Relaxed structures from a DFT study of these cases:
- bis(ethylcyclopentadienyl)ruthenium adsorbed on a full inhibitor layer of 1-octanethiol (bound by OctSH → C8H17S* + ½ H2; 6.1 per nm²) on bare Cu(111)
- the reaction [C8H17S]* + Ru(EtCp)2 → EtCp* + [C8H17S]Ru(EtCp) (Ru(EtCp)2 = bis(ethylcyclopentadienyl)ruthenium) at a full inhibitor layer of 1-octanethiol (bound by OctSH → C8H17S* + ½ H2; 6.1 per nm²) on bare Cu(111)
- the reaction Ru(EtCp)2 → C14H17Ru* + H* (by C-H scission; Ru(EtCp)2 = bis(ethylcyclopentadienyl)ruthenium) at a full inhibitor layer of 1-octanethiol (bound by OctSH → C8H17S* + ½ H2; 6.1 per nm²) on bare Cu(111)
- the reaction Ru(EtCp)2 → Ru(EtCp)* + EtCp* (Ru(EtCp)2 = bis(ethylcyclopentadienyl)ruthenium) at a full inhibitor layer of 1-octanethiol (bound by OctSH → C8H17S* + ½ H2; 6.1 per nm²) on bare Cu(111)
- bis(ethylcyclopentadienyl)ruthenium adsorbed on a full inhibitor layer of 1-octanethiol (bound by OctSH → C8H17S* + ½ H2; 6.1 per nm²), less one molecule per cell, on bare Cu(111)
- the reaction [C8H17S]* + Ru(EtCp)2 → EtCp* + [C8H17S]Ru(EtCp) (Ru(EtCp)2 = bis(ethylcyclopentadienyl)ruthenium) at a full inhibitor layer of 1-octanethiol (bound by OctSH → C8H17S* + ½ H2; 6.1 per nm²), less one molecule per cell, on bare Cu(111)
- the reaction Ru(EtCp)2 → C14H17Ru* + H* (by C-H scission; Ru(EtCp)2 = bis(ethylcyclopentadienyl)ruthenium) at a full inhibitor layer of 1-octanethiol (bound by OctSH → C8H17S* + ½ H2; 6.1 per nm²), less one molecule per cell, on bare Cu(111)
- the reaction Ru(EtCp)2 → Ru(EtCp)* + EtCp* (Ru(EtCp)2 = bis(ethylcyclopentadienyl)ruthenium) at a full inhibitor layer of 1-octanethiol (bound by OctSH → C8H17S* + ½ H2; 6.1 per nm²), less one molecule per cell, on bare Cu(111)

They can include metastable forms and reference structures, such as a clean host or a free molecule. Learned potentials proposed many of the starting structures, and made any amorphous part.

A slab (C86Cu108H171RuS9), relaxed in r2SCAN+rVV10 with the first 54 atoms held:
375
Lattice="13.0813 0 0 -6.5407 11.3288 0 0 0 37.5" pbc="T T F"
Cu 2.907 0 6
Cu 7.267 0 6
Cu 11.628 0 6
Cu 0.727 1.259 6
Cu 5.087 1.259 6
Cu 9.448 1.259 6
Cu -1.454 2.518 6
Cu 2.907 2.518 6
Cu 7.267 2.518 6
Cu 0.727 3.776 6
Cu 5.087 3.776 6
Cu 9.448 3.776 6
Cu -1.454 5.035 6
Cu 2.907 5.035 6
Cu 7.267 5.035 6
Cu -3.634 6.294 6
Cu 0.727 6.294 6
Cu 5.087 6.294 6
Cu -1.454 7.553 6
Cu 2.907 7.553 6
Cu 7.267 7.553 6
Cu -3.634 8.811 6
Cu 0.727 8.811 6
Cu 5.087 8.811 6
Cu -5.814 10.07 6
Cu -1.453 10.07 6
Cu 2.907 10.07 6
Cu 1.454 0 8.056
Cu 5.814 0 8.056
Cu 10.174 0 8.056
Cu -0.727 1.259 8.056
Cu 3.634 1.259 8.056
Cu 7.994 1.259 8.056
Cu 1.454 2.518 8.056
Cu 5.814 2.518 8.056
Cu 10.174 2.518 8.056
Cu -0.727 3.776 8.056
Cu 3.634 3.776 8.056
Cu 7.994 3.776 8.056
Cu -2.907 5.035 8.056
Cu 1.454 5.035 8.056
Cu 5.814 5.035 8.056
Cu -0.727 6.294 8.056
Cu 3.634 6.294 8.056
Cu 7.994 6.294 8.056
Cu -2.907 7.553 8.056
Cu 1.454 7.553 8.056
Cu 5.814 7.553 8.056
Cu -5.087 8.811 8.056
Cu -0.727 8.811 8.056
Cu 3.634 8.811 8.056
Cu -2.907 10.07 8.056
Cu 1.454 10.07 8.056
Cu 5.814 10.07 8.056
Cu 2.168 1.25 10.132
Cu 6.529 1.25 10.132
Cu 10.89 1.249 10.132
Cu -0.004 2.516 10.092
Cu 4.356 2.517 10.092
Cu 8.717 2.517 10.092
Cu 2.178 3.756 10.098
Cu 6.538 3.757 10.098
Cu 10.899 3.756 10.098
Cu -0.017 5.025 10.135
Cu 4.344 5.025 10.135
Cu 8.704 5.025 10.134
Cu -2.186 6.29 10.093
Cu 2.175 6.291 10.093
Cu 6.535 6.291 10.094
Cu -0.003 7.535 10.093
Cu 4.357 7.535 10.094
Cu 8.718 7.535 10.094
Cu -2.196 8.803 10.133
Cu 2.164 8.803 10.134
Cu 6.525 8.802 10.134
Cu -4.364 10.07 10.095
Cu -0.004 10.071 10.095
Cu 4.356 10.07 10.095
Cu -2.182 11.31 10.093
Cu 2.179 11.31 10.093
Cu 6.539 11.309 10.093
Cu 0.739 1.253 12.139
Cu 5.101 1.254 12.138
Cu 9.461 1.253 12.138
Cu 0.733 3.718 12.145
Cu 5.093 3.719 12.146
Cu 9.455 3.718 12.145
Cu -3.631 6.339 12.142
Cu 0.729 6.339 12.141
Cu 5.089 6.338 12.143
Cu -1.451 7.495 12.138
Cu 2.909 7.497 12.142
Cu 7.27 7.496 12.142
Cu -3.63 8.809 12.149
Cu 0.728 8.81 12.149
Cu 5.091 8.809 12.15
Cu -5.806 10.114 12.147
Cu -1.445 10.116 12.145
Cu 2.915 10.114 12.147
Cu -3.623 11.281 12.149
Cu 0.738 11.281 12.149
Cu 5.098 11.28 12.148
Cu -1.442 2.552 12.152
Cu 2.917 2.552 12.152
Cu 7.278 2.553 12.151
Cu -1.453 5.026 12.154
Cu 2.908 5.027 12.153
Cu 7.269 5.027 12.153
S 3.62 1.249 13.924
S 12.336 1.248 13.924
S 7.979 1.252 13.923
S 1.361 5.031 13.91
S 5.73 5.029 13.911
S 10.083 5.03 13.912
S -0.816 8.799 13.908
S 3.559 8.803 13.91
S 7.92 8.802 13.91
H 1.086 0.363 15.215
H 5.45 0.367 15.219
H 9.81 0.366 15.215
H 1.089 2.133 15.21
H 5.45 2.137 15.214
H 9.809 2.136 15.215
C 0.457 1.249 15.334
C 4.82 1.252 15.337
C 9.179 1.251 15.336
H -1.259 4.118 15.303
H 3.105 4.119 15.295
H 7.463 4.114 15.307
H -1.226 5.889 15.295
H 3.135 5.89 15.291
H 7.501 5.885 15.297
H -3.379 7.947 15.284
H 0.976 7.94 15.269
H 5.344 7.949 15.282
H -3.419 9.717 15.292
H 0.942 9.711 15.274
H 5.305 9.72 15.287
C -1.879 5.016 15.384
C 2.484 5.015 15.379
C 6.846 5.014 15.386
C -4.034 8.817 15.377
C 0.324 8.813 15.364
C 4.69 8.82 15.374
C -0.49 8.795 16.643
H 3.41 0.381 16.699
H 7.771 0.374 16.695
H 12.126 0.384 16.695
C -0.291 1.255 16.652
C 4.07 1.256 16.654
C 8.43 1.25 16.653
H -0.946 2.133 16.694
H 3.411 2.131 16.694
H 7.769 2.124 16.695
H 0.976 4.172 16.652
H 5.329 4.184 16.657
H 9.69 4.18 16.656
C -2.708 5.037 16.655
C 1.657 5.032 16.651
C 6.016 5.039 16.656
H -3.346 5.93 16.656
H 1.016 5.922 16.654
H 5.382 5.934 16.657
H -1.127 7.902 16.653
H 3.24 7.902 16.662
H 7.595 7.896 16.66
C -4.855 8.793 16.653
C 3.871 8.799 16.651
H -5.545 9.645 16.657
H -1.174 9.652 16.651
H 3.181 9.651 16.654
H 1.289 0.371 17.83
H 5.655 0.384 17.834
H 10.016 0.378 17.831
H 1.298 2.122 17.83
H 5.654 2.135 17.83
H 10.011 2.129 17.832
C 0.633 1.25 17.868
C 4.994 1.259 17.87
C 9.353 1.252 17.869
H -1.225 4.12 17.925
H 3.146 4.119 17.916
H 7.494 4.113 17.925
C -1.86 5.016 17.922
C 2.506 5.011 17.917
C 6.864 5.012 17.923
H -1.169 5.868 17.918
H 3.192 5.868 17.916
H 7.56 5.861 17.919
H -3.298 7.979 17.906
H 1.063 7.967 17.893
H 5.428 7.986 17.906
C -3.997 8.825 17.913
C 0.372 8.819 17.9
C 4.73 8.833 17.911
H -3.372 9.727 17.91
H 1.005 9.716 17.896
H 5.357 9.734 17.904
H 3.559 0.387 19.214
H 7.921 0.372 19.21
H 12.272 0.386 19.207
C 8.581 1.249 19.181
C -0.139 1.254 19.181
C 4.223 1.261 19.183
H -0.796 2.133 19.211
H 3.558 2.135 19.21
H 7.912 2.119 19.209
H 0.975 4.177 19.179
H 5.321 4.204 19.188
H 9.684 4.198 19.189
C -2.701 5.047 19.192
C 1.665 5.031 19.187
C 6.024 5.048 19.193
H -3.33 5.946 19.188
H 1.028 5.925 19.186
H 5.4 5.951 19.191
H -1.092 7.894 19.176
H 3.278 7.897 19.194
H 7.633 7.881 19.192
C -4.829 8.788 19.189
C -0.459 8.791 19.176
C 3.899 8.802 19.187
H -5.536 9.628 19.187
H -1.153 9.642 19.177
H 3.194 9.644 19.183
H 1.403 0.364 20.394
H 5.772 0.391 20.402
H 10.134 0.385 20.399
C 0.747 1.244 20.42
C 5.108 1.265 20.423
C 9.465 1.255 20.421
H 1.415 2.114 20.399
H 5.769 2.141 20.398
H 10.121 2.135 20.4
H 1.073 7.969 20.445
C 0.377 8.818 20.447
H 1.008 9.716 20.449
H -1.244 4.114 20.472
H 3.131 4.107 20.461
H 7.47 4.1 20.473
C -1.87 5.017 20.467
C 2.493 5 20.463
C 6.853 5.009 20.469
H 7.563 5.846 20.468
H -1.167 5.86 20.464
H 3.184 5.854 20.471
H -3.28 7.996 20.455
H 5.447 8.012 20.457
C -3.992 8.832 20.459
C 4.737 8.849 20.457
H -3.376 9.741 20.457
H 5.354 9.758 20.453
H 3.652 0.391 21.744
H 8.017 0.366 21.743
H 12.365 0.376 21.735
C -0.045 1.244 21.72
C 8.67 1.249 21.72
C 4.314 1.267 21.722
H -0.703 2.123 21.746
H 3.647 2.138 21.738
H 7.994 2.114 21.735
H 0.959 4.166 21.724
H 5.308 4.218 21.745
C 1.653 5.017 21.733
C -2.702 5.059 21.742
C 6.018 5.056 21.741
H 1.02 5.914 21.739
H -3.326 5.962 21.742
H 5.401 5.965 21.741
H -1.094 7.89 21.715
H 3.293 7.898 21.738
H 7.651 7.874 21.743
C -4.817 8.785 21.737
C -0.458 8.785 21.718
C 3.908 8.808 21.733
H -5.53 9.621 21.745
H -1.151 9.638 21.723
H 3.196 9.644 21.736
H 9.678 4.214 21.75
H 1.485 0.352 22.936
H 1.495 2.099 22.949
H 5.843 2.151 22.945
H 10.186 2.155 22.943
H 5.849 0.403 22.956
H 10.218 0.408 22.952
C 0.828 1.23 22.967
C 5.184 1.275 22.972
C 9.54 1.269 22.969
H -1.234 4.123 22.999
H 3.12 4.082 22.989
H 7.473 4.106 23.003
C -1.853 5.028 23.007
C 2.487 4.977 23.006
C 6.858 5.015 23.011
H 3.181 5.826 23.008
H 7.57 5.849 22.998
H -1.147 5.866 22.984
H -3.252 7.997 22.977
H 1.069 7.955 22.982
H 5.475 8.03 22.979
C -3.965 8.829 22.998
C 0.377 8.806 22.99
C 4.751 8.852 23.001
H -3.353 9.739 22.984
H 1.012 9.701 22.988
H 5.349 9.771 23.005
H 12.462 0.344 24.323
H 3.731 0.401 24.33
H 8.132 0.352 24.347
C 0.028 1.225 24.262
C 4.376 1.283 24.263
C 8.735 1.261 24.262
H -0.618 2.105 24.331
H 8.048 2.111 24.307
H 3.728 2.162 24.319
H 0.978 4.128 24.312
H 5.341 4.216 24.341
C 1.651 4.988 24.278
C -2.668 5.078 24.292
C 6.031 5.062 24.288
H 1.032 5.889 24.336
H -3.272 5.989 24.342
H 5.431 5.976 24.335
H -1.075 7.872 24.306
H 3.326 7.851 24.284
H 7.699 7.87 24.336
C -4.775 8.778 24.286
C -0.46 8.777 24.26
C 3.921 8.77 24.274
H -1.143 9.631 24.3
H 9.728 4.228 24.358
H -5.456 9.631 24.358
H 3.223 9.608 24.352
H 0.681 1.22 25.137
H 5.025 1.294 25.142
H 9.384 1.314 25.138
H 2.276 4.959 25.173
H 6.665 5.033 25.177
H -2.024 5.057 25.174
H -4.126 8.795 25.165
H 0.162 8.805 25.158
H 4.547 8.771 25.169
H 2.182 7.414 26.165
H 0.008 10.834 26.293
H -2.369 10.551 26.479
H -0.441 7.063 26.714
H 2.6 11.067 26.98
C 1.744 7.315 27.146
H -2.126 8.95 27.173
C 0.398 10.818 27.3
C 0.357 7.134 27.438
C -2.533 9.944 27.371
H -3.611 9.858 27.515
C 1.773 10.946 27.663
Ru 1.04 9.003 28.331
C 2.451 7.343 28.386
H 3.516 7.467 28.507
C -0.379 10.665 28.494
C -1.869 10.566 28.593
H 4.262 0.243 28.753
C 0.194 7.051 28.857
H -1.912 7.226 28.99
C 1.859 10.878 29.086
C 1.498 7.183 29.438
H -2.123 9.991 29.489
H -1.277 5.707 29.581
C -1.095 6.789 29.572
C 0.536 10.705 29.595
H 2.763 10.943 29.672
H 1.725 7.166 30.493
H 0.264 10.624 30.637
C -1.134 7.317 31
H -0.924 8.388 31.019
H -2.111 7.146 31.453
H -0.39 6.821 31.627

A slab (C86Cu108H171RuS9), relaxed in r2SCAN+rVV10 with the first 54 atoms held:
375
Lattice="13.0813 0 0 -6.5407 11.3288 0 0 0 37.5" pbc="T T F"
Cu 2.907 0 6
Cu 7.267 0 6
Cu 11.628 0 6
Cu 0.727 1.259 6
Cu 5.087 1.259 6
Cu 9.448 1.259 6
Cu -1.454 2.518 6
Cu 2.907 2.518 6
Cu 7.267 2.518 6
Cu 0.727 3.776 6
Cu 5.087 3.776 6
Cu 9.448 3.776 6
Cu -1.454 5.035 6
Cu 2.907 5.035 6
Cu 7.267 5.035 6
Cu -3.634 6.294 6
Cu 0.727 6.294 6
Cu 5.087 6.294 6
Cu -1.454 7.553 6
Cu 2.907 7.553 6
Cu 7.267 7.553 6
Cu -3.634 8.811 6
Cu 0.727 8.811 6
Cu 5.087 8.811 6
Cu -5.814 10.07 6
Cu -1.453 10.07 6
Cu 2.907 10.07 6
Cu 1.454 0 8.056
Cu 5.814 0 8.056
Cu 10.174 0 8.056
Cu -0.727 1.259 8.056
Cu 3.634 1.259 8.056
Cu 7.994 1.259 8.056
Cu 1.454 2.518 8.056
Cu 5.814 2.518 8.056
Cu 10.174 2.518 8.056
Cu -0.727 3.776 8.056
Cu 3.634 3.776 8.056
Cu 7.994 3.776 8.056
Cu -2.907 5.035 8.056
Cu 1.454 5.035 8.056
Cu 5.814 5.035 8.056
Cu -0.727 6.294 8.056
Cu 3.634 6.294 8.056
Cu 7.994 6.294 8.056
Cu -2.907 7.553 8.056
Cu 1.454 7.553 8.056
Cu 5.814 7.553 8.056
Cu -5.087 8.811 8.056
Cu -0.727 8.811 8.056
Cu 3.634 8.811 8.056
Cu -2.907 10.07 8.056
Cu 1.454 10.07 8.056
Cu 5.814 10.07 8.056
Cu 6.526 1.25 10.134
Cu 10.887 1.25 10.134
Cu 2.166 1.25 10.134
Cu -0.004 2.517 10.095
Cu 4.356 2.517 10.095
Cu 8.717 2.517 10.094
Cu 2.179 3.756 10.095
Cu 6.539 3.756 10.095
Cu 10.899 3.756 10.094
Cu -0.013 5.024 10.133
Cu 4.348 5.025 10.133
Cu 8.708 5.025 10.132
Cu -2.185 6.291 10.09
Cu 2.176 6.291 10.092
Cu 6.536 6.291 10.092
Cu -0.001 7.532 10.095
Cu 4.359 7.533 10.096
Cu 8.719 7.533 10.096
Cu -2.196 8.801 10.133
Cu 2.165 8.801 10.133
Cu 6.525 8.801 10.134
Cu -4.365 10.068 10.094
Cu -0.004 10.068 10.092
Cu 4.356 10.068 10.094
Cu -2.183 11.312 10.093
Cu 2.178 11.311 10.093
Cu 6.538 11.311 10.094
Cu 0.734 1.256 12.147
Cu 5.094 1.257 12.148
Cu 9.454 1.256 12.146
Cu -1.443 2.557 12.149
Cu 7.278 2.558 12.149
Cu 9.459 3.725 12.148
Cu -1.443 5.026 12.141
Cu 2.918 5.026 12.143
Cu 7.278 5.027 12.143
Cu -3.625 6.329 12.148
Cu 0.736 6.328 12.149
Cu 5.096 6.329 12.149
Cu -1.448 7.49 12.139
Cu 2.912 7.492 12.141
Cu 7.273 7.492 12.142
Cu 0.728 8.803 12.149
Cu -5.809 10.116 12.142
Cu -1.449 10.117 12.139
Cu 2.911 10.116 12.141
Cu -3.628 11.277 12.145
Cu 0.733 11.275 12.143
Cu 5.093 11.276 12.144
Cu 2.917 2.558 12.151
Cu 0.738 3.726 12.15
Cu 5.098 3.726 12.15
Cu -3.632 8.804 12.152
Cu 5.09 8.804 12.151
S 7.939 1.249 13.917
S 12.301 1.248 13.918
S 3.582 1.25 13.92
S 1.427 5.024 13.926
S 5.787 5.025 13.925
S 10.144 5.025 13.92
S -0.827 8.802 13.898
S 3.543 8.802 13.903
S 7.902 8.802 13.905
H -1.135 4.118 15.235
H 3.23 4.116 15.24
H 7.587 4.112 15.241
H -1.105 5.888 15.225
H 3.259 5.886 15.233
H 7.619 5.882 15.234
H 1.032 0.388 15.254
H 5.395 0.398 15.26
H 9.754 0.397 15.253
H 0.988 2.158 15.273
H 5.344 2.168 15.278
H 9.704 2.166 15.269
C -1.751 5.014 15.343
H -3.444 7.895 15.304
H 0.915 7.896 15.288
H 5.274 7.891 15.303
H -3.425 9.666 15.306
H 0.939 9.667 15.283
H 5.3 9.663 15.302
C 0.376 1.256 15.364
C 4.736 1.264 15.369
C 9.095 1.262 15.362
C 2.613 5.011 15.35
C 6.971 5.009 15.35
C -4.071 8.787 15.385
C 0.291 8.79 15.368
C 4.651 8.786 15.382
H -1.219 7.941 16.634
H 3.131 7.937 16.637
H 7.497 7.929 16.641
C -4.911 8.795 16.648
C -0.544 8.806 16.634
C 3.809 8.799 16.644
H -5.56 9.68 16.645
H -1.19 9.692 16.631
H 3.165 9.687 16.641
H 3.316 0.326 16.675
H 7.678 0.325 16.671
H 12.038 0.321 16.672
C -0.418 1.222 16.656
C 3.94 1.228 16.66
C 8.301 1.228 16.653
H -1.114 2.07 16.676
H 3.244 2.075 16.681
H 7.603 2.074 16.673
H 1.169 4.169 16.695
H 5.524 4.171 16.694
H 9.882 4.177 16.686
C -2.517 5.035 16.652
C 1.848 5.03 16.659
C 6.206 5.03 16.659
H -3.155 5.926 16.684
H 1.206 5.919 16.691
H 5.567 5.92 16.69
H -0.923 5.869 17.847
H 1.165 0.413 17.88
H 5.522 0.416 17.884
H 9.884 0.422 17.88
C 0.462 1.255 17.901
C 4.82 1.259 17.906
C 9.182 1.265 17.899
H 1.082 2.161 17.89
H 5.441 2.164 17.896
H 9.802 2.17 17.884
H -0.972 4.119 17.85
H 3.396 4.123 17.862
H 7.752 4.119 17.859
C -1.609 5.013 17.878
C 2.756 5.015 17.887
C 7.113 5.011 17.886
H 3.439 5.873 17.852
H 7.797 5.869 17.854
H -3.428 7.895 17.928
H 0.946 7.907 17.907
H 5.289 7.89 17.923
C -4.074 8.781 17.922
C 0.299 8.793 17.903
C 4.646 8.78 17.918
H -3.395 9.643 17.926
H 5.329 9.639 17.923
H 0.977 9.656 17.905
H 3.388 0.309 19.201
H 7.754 0.318 19.2
H 12.119 0.3 19.201
C -0.349 1.211 19.19
C 4.01 1.214 19.196
C 8.371 1.226 19.188
H -1.062 2.046 19.198
H 3.304 2.055 19.21
H 7.662 2.064 19.195
H 1.281 4.186 19.215
H 5.641 4.176 19.215
H 9.99 4.188 19.199
C -2.396 5.037 19.182
C 1.969 5.041 19.19
C 6.327 5.033 19.191
H -3.028 5.934 19.207
H 1.328 5.933 19.206
H 5.685 5.924 19.21
H -1.226 7.943 19.16
H 3.11 7.942 19.172
H 7.472 7.938 19.175
C -4.927 8.798 19.184
C -0.549 8.808 19.166
C 3.796 8.799 19.182
H -5.572 9.687 19.174
H -1.2 9.692 19.159
H 3.155 9.691 19.176
H 1.219 0.429 20.442
H 5.567 0.404 20.444
H 9.934 0.437 20.441
C 9.224 1.274 20.448
H 1.112 2.174 20.444
H 5.488 2.151 20.448
H 9.841 2.183 20.435
H -0.892 4.101 20.406
H 3.478 4.134 20.432
H 7.847 4.127 20.419
C -1.523 5 20.428
C 2.838 5.026 20.441
C 7.201 5.015 20.438
H -0.827 5.85 20.413
H 3.524 5.883 20.42
H 7.882 5.877 20.421
H 0.932 7.917 20.445
C 0.272 8.794 20.446
C 4.864 1.247 20.456
C 0.503 1.26 20.451
H -3.467 7.892 20.479
H 5.255 7.88 20.466
C -4.109 8.783 20.467
C 4.62 8.776 20.46
H -3.421 9.639 20.47
H 5.314 9.626 20.46
H 0.94 9.665 20.464
H 7.793 0.326 21.747
H 12.162 0.294 21.746
C -0.315 1.21 21.735
C 4.05 1.211 21.743
C 8.408 1.236 21.733
H -1.036 2.038 21.741
H 7.697 2.072 21.738
H 10.056 4.18 21.733
C -2.323 5.023 21.723
C 6.401 5.028 21.733
C 2.029 5.057 21.731
H 1.383 5.945 21.732
H -1.251 7.908 21.677
H 3.088 7.96 21.737
H 7.442 7.953 21.736
C -4.956 8.812 21.732
C -0.581 8.778 21.705
C 3.784 8.809 21.731
H -5.599 9.702 21.719
H -1.24 9.657 21.714
H 3.153 9.708 21.732
H 3.422 0.31 21.753
H 3.351 2.057 21.757
H 1.345 4.199 21.751
H 5.722 4.165 21.751
H -2.947 5.926 21.75
H 5.751 5.913 21.751
H -0.829 4.073 22.941
H 1.254 0.44 22.985
H 5.597 0.389 22.991
H 9.971 0.451 22.978
C 4.911 1.244 22.999
C 0.537 1.269 22.996
C 9.262 1.287 22.992
H 5.55 2.134 22.969
H 1.144 2.182 22.976
H 9.879 2.193 22.972
H 7.928 4.138 22.955
H 3.531 4.169 22.986
C -1.453 4.975 22.972
C 7.269 5.014 22.985
C 2.884 5.054 22.991
H -0.752 5.817 22.952
H 3.562 5.915 22.967
H 7.936 5.884 22.97
H -3.482 7.921 23.015
H 0.917 7.887 22.957
H 5.237 7.87 23.006
C 0.229 8.74 22.993
C -4.125 8.809 23.007
C 4.629 8.783 22.997
H 5.345 9.612 22.966
H -3.44 9.665 22.99
H 0.866 9.631 23.053
H -1.287 7.75 24.167
C -0.65 8.636 24.228
H 7.826 0.348 24.325
H 12.202 0.312 24.337
C -0.28 1.226 24.28
C 4.105 1.242 24.292
C 8.446 1.249 24.277
H -0.972 2.071 24.337
H 3.414 2.09 24.329
H 7.773 2.108 24.344
H 5.815 4.127 24.332
H 10.163 4.137 24.342
H 1.405 4.213 24.344
C -2.25 5 24.268
C 6.465 5.004 24.278
C 2.065 5.083 24.275
H -2.875 5.897 24.333
H 1.431 5.975 24.318
H 3.099 8.038 24.348
H 7.468 7.973 24.348
C -4.961 8.848 24.279
C 3.807 8.869 24.274
H -1.313 9.503 24.316
H -5.6 9.735 24.303
H 3.228 9.797 24.297
H 3.506 0.331 24.387
H 5.824 5.888 24.352
H -1.595 4.989 25.142
H 0.361 1.258 25.164
H 4.758 1.308 25.165
H 9.084 1.253 25.164
H 7.118 4.989 25.154
H 2.706 5.088 25.16
H -0.074 8.565 25.152
H -4.331 8.867 25.17
H 4.439 8.85 25.165
H 1.767 9.645 26.033
H -2.359 7.749 26.153
H -0.636 10.812 26.376
H 0.002 6.48 26.676
H 8.557 6.639 26.697
C 1.375 10.028 26.961
H -3.186 5.545 27.066
C 0.103 10.651 27.146
C -2.668 7.653 27.197
C -3.654 6.491 27.341
H 3.981 0.352 27.502
H -3.167 8.59 27.461
C -0.231 6.841 27.667
C -1.457 7.473 28.052
C 2.05 10.023 28.218
H 9.077 6.403 28.371
Ru 0.213 8.857 28.384
H 3.036 9.629 28.406
C -0.019 11.033 28.521
C 4.026 0.154 28.575
H -2.752 10.429 28.729
H 1.605 6.325 28.842
C 0.617 6.758 28.813
H 5.605 1.545 29.02
C 5.401 0.474 29.146
H 3.254 0.757 29.055
C 1.191 10.638 29.176
C -1.355 7.775 29.448
C -0.079 7.337 29.916
H -2.126 8.236 30.047
H 5.409 0.288 30.223
H 1.414 10.797 30.22
H 0.289 7.416 30.927
